Relaxed surfaces of LaZn11 (I41/amd)

Miller indices refer to the conventional cell with roughly a = 10.6 Å, c = 6.8 Å. A slab's termination, or an adsorbate's site, needn't be the most stable one. Unless it was free, the lattice is the bulk crystal's, which may come from another functional.

A (210) slab with Cl added as an adsorbate (ClLa6Zn66), relaxed in RPBE with the first 45 atoms held:
73
Lattice="6.9888 0 0 0 24.1978 0 0 0 22.8993" pbc="T T F"
Zn 3.566 0.473 6.648
Zn 2.845 19.651 7.04
Zn 0.667 7.633 7.062
Zn 5.737 23.241 7.407
Zn 1.198 4.969 7.52
Zn 4.746 11.135 7.543
Zn 2.292 17.059 7.539
Zn 3.167 7.01 7.643
Zn 0.321 19.104 7.621
Zn 2.458 2.547 7.703
Zn 5.278 8.523 7.668
Zn 0.378 10.156 7.729
Zn 5.186 20.613 7.694
Zn 3.047 22.169 7.719
Zn 5.655 5.885 7.838
Zn 2.225 12.043 7.794
Zn 4.855 17.942 7.792
Zn 1.222 24.104 7.763
La 6.098 2.448 7.91
Zn 1.104 14.53 7.865
La 4.376 14.556 7.946
Zn 2.992 9.435 8.798
Zn 0.502 21.534 8.798
Zn 3.494 4.84 8.99
Zn 0 16.938 8.99
Zn 3.997 0.244 9.181
Zn 6.486 12.343 9.181
Zn 1.245 3.821 9.956
Zn 5.744 9.841 10.015
Zn 3.997 11.914 10.038
Zn 2.25 15.92 9.956
Zn 4.739 21.94 10.015
Zn 6.486 24.013 10.038
Zn 1.747 1.21 10.2
La 0.874 7.259 10.2
Zn 4.368 7.259 10.2
Zn 1.747 13.309 10.2
La 2.621 19.358 10.2
Zn 6.115 19.358 10.2
Zn 3.997 2.604 10.361
Zn 5.744 4.678 10.384
Zn 1.245 10.698 10.443
Zn 6.486 14.703 10.361
Zn 4.739 16.777 10.384
Zn 2.25 22.797 10.443
Zn 3.989 14.294 11.108
Zn 6.56 2.128 11.443
Zn 6.89 21.965 11.638
Zn 3.579 9.898 11.679
Zn 0.586 17.157 11.902
Zn 2.762 5.088 12.04
La 6.089 12.078 12.489
Zn 4.797 20.7 12.545
Zn 1.163 0.01 12.566
Zn 2.195 2.494 12.578
Zn 5.686 8.652 12.593
Zn 0.271 4.349 12.744
Zn 5.24 6.047 12.666
Zn 3.167 7.6 12.712
Zn 1.244 14.587 12.65
Zn 3.108 16.491 12.704
Zn 5.186 18.089 12.7
Zn 0.285 19.662 12.722
Zn 4.704 3.453 12.811
Zn 2.402 12.033 12.759
Zn 2.262 21.599 12.786
La 4.455 24.15 12.82
Zn 1.192 9.558 12.863
Zn 5.744 15.469 12.98
Zn 0.683 6.86 13.316
Zn 2.78 18.981 13.324
Zn 3.638 14.04 13.715
Cl 5.162 0.056 15.32

A (210) slab with Cl added as an adsorbate (ClLa6Zn66), relaxed in RPBE with the first 45 atoms held:
73
Lattice="6.9888 0 0 0 24.1978 0 0 0 22.8993" pbc="T T F"
Zn 3.566 0.473 6.648
Zn 2.845 19.651 7.04
Zn 0.667 7.633 7.062
Zn 5.737 23.241 7.407
Zn 1.198 4.969 7.52
Zn 4.746 11.135 7.543
Zn 2.292 17.059 7.539
Zn 3.167 7.01 7.643
Zn 0.321 19.104 7.621
Zn 2.458 2.547 7.703
Zn 5.278 8.523 7.668
Zn 0.378 10.156 7.729
Zn 5.186 20.613 7.694
Zn 3.047 22.169 7.719
Zn 5.655 5.885 7.838
Zn 2.225 12.043 7.794
Zn 4.855 17.942 7.792
Zn 1.222 24.104 7.763
La 6.098 2.448 7.91
Zn 1.104 14.53 7.865
La 4.376 14.556 7.946
Zn 2.992 9.435 8.798
Zn 0.502 21.534 8.798
Zn 3.494 4.84 8.99
Zn 0 16.938 8.99
Zn 3.997 0.244 9.181
Zn 6.486 12.343 9.181
Zn 1.245 3.821 9.956
Zn 5.744 9.841 10.015
Zn 3.997 11.914 10.038
Zn 2.25 15.92 9.956
Zn 4.739 21.94 10.015
Zn 6.486 24.013 10.038
Zn 1.747 1.21 10.2
La 0.874 7.259 10.2
Zn 4.368 7.259 10.2
Zn 1.747 13.309 10.2
La 2.621 19.358 10.2
Zn 6.115 19.358 10.2
Zn 3.997 2.604 10.361
Zn 5.744 4.678 10.384
Zn 1.245 10.698 10.443
Zn 6.486 14.703 10.361
Zn 4.739 16.777 10.384
Zn 2.25 22.797 10.443
Zn 4.01 14.311 11.112
Zn 6.557 2.098 11.448
Zn 3.581 9.893 11.745
Zn 6.876 21.992 11.684
Zn 0.551 17.194 11.834
Zn 2.704 4.984 12.105
Zn 5.626 8.393 12.365
Zn 2.645 12.197 12.543
La 4.345 24.128 12.466
La 6.108 12.082 12.602
Zn 1.251 14.634 12.646
Zn 4.792 20.774 12.642
Zn 1.112 24.192 12.6
Zn 2.177 2.405 12.656
Zn 3.155 7.494 12.695
Zn 1.175 9.308 12.721
Zn 3.079 16.578 12.667
Zn 5.173 18.146 12.672
Zn 0.293 19.684 12.734
Zn 5.17 5.862 12.812
Zn 4.657 3.299 12.864
Zn 0.222 4.188 12.884
Zn 2.259 21.656 12.875
Zn 5.751 15.513 12.972
Zn 0.648 6.669 13.265
Zn 2.79 19.07 13.352
Zn 3.629 14.195 13.75
Cl 0.244 10.549 14.669

A (210) slab with OH added as an adsorbate (HLa6OZn66), relaxed in RPBE with the first 45 atoms held:
74
Lattice="6.9888 0 0 0 24.1978 0 0 0 22.8993" pbc="T T F"
Zn 3.566 0.473 6.648
Zn 2.845 19.651 7.04
Zn 0.667 7.633 7.062
Zn 5.737 23.241 7.407
Zn 1.198 4.969 7.52
Zn 4.746 11.135 7.543
Zn 2.292 17.059 7.539
Zn 3.167 7.01 7.643
Zn 0.321 19.104 7.621
Zn 2.458 2.547 7.703
Zn 5.278 8.523 7.668
Zn 0.378 10.156 7.729
Zn 5.186 20.613 7.694
Zn 3.047 22.169 7.719
Zn 5.655 5.885 7.838
Zn 2.225 12.043 7.794
Zn 4.855 17.942 7.792
Zn 1.222 24.104 7.763
La 6.098 2.448 7.91
Zn 1.104 14.53 7.865
La 4.376 14.556 7.946
Zn 2.992 9.435 8.798
Zn 0.502 21.534 8.798
Zn 3.494 4.84 8.99
Zn 0 16.938 8.99
Zn 3.997 0.244 9.181
Zn 6.486 12.343 9.181
Zn 1.245 3.821 9.956
Zn 5.744 9.841 10.015
Zn 3.997 11.914 10.038
Zn 2.25 15.92 9.956
Zn 4.739 21.94 10.015
Zn 6.486 24.013 10.038
Zn 1.747 1.21 10.2
La 0.874 7.259 10.2
Zn 4.368 7.259 10.2
Zn 1.747 13.309 10.2
La 2.621 19.358 10.2
Zn 6.115 19.358 10.2
Zn 3.997 2.604 10.361
Zn 5.744 4.678 10.384
Zn 1.245 10.698 10.443
Zn 6.486 14.703 10.361
Zn 4.739 16.777 10.384
Zn 2.25 22.797 10.443
Zn 3.987 14.295 11.107
Zn 6.568 2.173 11.335
Zn 6.981 21.857 11.494
Zn 3.585 9.896 11.682
Zn 0.583 17.179 11.886
Zn 2.754 5.063 12.062
La 6.092 12.084 12.489
Zn 4.84 20.718 12.546
Zn 2.228 2.444 12.605
Zn 5.692 8.644 12.596
Zn 1.244 14.606 12.641
Zn 5.242 6.037 12.67
Zn 3.167 7.591 12.7
Zn 3.103 16.526 12.693
Zn 5.197 18.103 12.703
La 4.549 24.152 12.674
Zn 4.718 3.447 12.798
Zn 0.273 4.307 12.774
Zn 2.408 12.037 12.753
Zn 0.311 19.671 12.777
Zn 2.346 21.661 12.834
Zn 1.194 9.552 12.856
Zn 1.244 0.009 12.969
Zn 5.741 15.478 12.969
Zn 0.691 6.831 13.305
Zn 2.819 19.04 13.328
Zn 3.629 14.06 13.705
O 6.404 24.038 14.074
H 6.565 23.292 14.675

A (210) slab with OH added as an adsorbate (HLa6OZn66), relaxed in RPBE with the first 45 atoms held:
74
Lattice="6.9888 0 0 0 24.1978 0 0 0 22.8993" pbc="T T F"
Zn 3.566 0.473 6.648
Zn 2.845 19.651 7.04
Zn 0.667 7.633 7.062
Zn 5.737 23.241 7.407
Zn 1.198 4.969 7.52
Zn 4.746 11.135 7.543
Zn 2.292 17.059 7.539
Zn 3.167 7.01 7.643
Zn 0.321 19.104 7.621
Zn 2.458 2.547 7.703
Zn 5.278 8.523 7.668
Zn 0.378 10.156 7.729
Zn 5.186 20.613 7.694
Zn 3.047 22.169 7.719
Zn 5.655 5.885 7.838
Zn 2.225 12.043 7.794
Zn 4.855 17.942 7.792
Zn 1.222 24.104 7.763
La 6.098 2.448 7.91
Zn 1.104 14.53 7.865
La 4.376 14.556 7.946
Zn 2.992 9.435 8.798
Zn 0.502 21.534 8.798
Zn 3.494 4.84 8.99
Zn 0 16.938 8.99
Zn 3.997 0.244 9.181
Zn 6.486 12.343 9.181
Zn 1.245 3.821 9.956
Zn 5.744 9.841 10.015
Zn 3.997 11.914 10.038
Zn 2.25 15.92 9.956
Zn 4.739 21.94 10.015
Zn 6.486 24.013 10.038
Zn 1.747 1.21 10.2
La 0.874 7.259 10.2
Zn 4.368 7.259 10.2
Zn 1.747 13.309 10.2
La 2.621 19.358 10.2
Zn 6.115 19.358 10.2
Zn 3.997 2.604 10.361
Zn 5.744 4.678 10.384
Zn 1.245 10.698 10.443
Zn 6.486 14.703 10.361
Zn 4.739 16.777 10.384
Zn 2.25 22.797 10.443
Zn 3.988 14.293 11.107
Zn 6.559 2.127 11.441
Zn 6.893 21.962 11.635
Zn 3.577 9.894 11.672
Zn 0.588 17.156 11.905
Zn 2.76 5.093 12.031
La 6.089 12.076 12.484
Zn 4.798 20.689 12.535
Zn 1.186 0.002 12.556
Zn 2.197 2.496 12.574
Zn 5.687 8.655 12.594
Zn 0.27 4.349 12.746
Zn 5.241 6.052 12.666
Zn 3.166 7.602 12.713
Zn 1.244 14.587 12.652
Zn 3.111 16.487 12.706
Zn 5.19 18.082 12.709
Zn 0.286 19.659 12.725
Zn 4.704 3.466 12.801
Zn 2.398 12.029 12.759
Zn 2.267 21.593 12.78
Zn 1.191 9.558 12.866
La 4.489 24.146 12.945
Zn 5.744 15.464 12.979
Zn 0.684 6.858 13.316
Zn 2.781 18.978 13.323
Zn 3.637 14.035 13.711
O 4.98 24.19 14.989
H 5.238 24.178 15.921
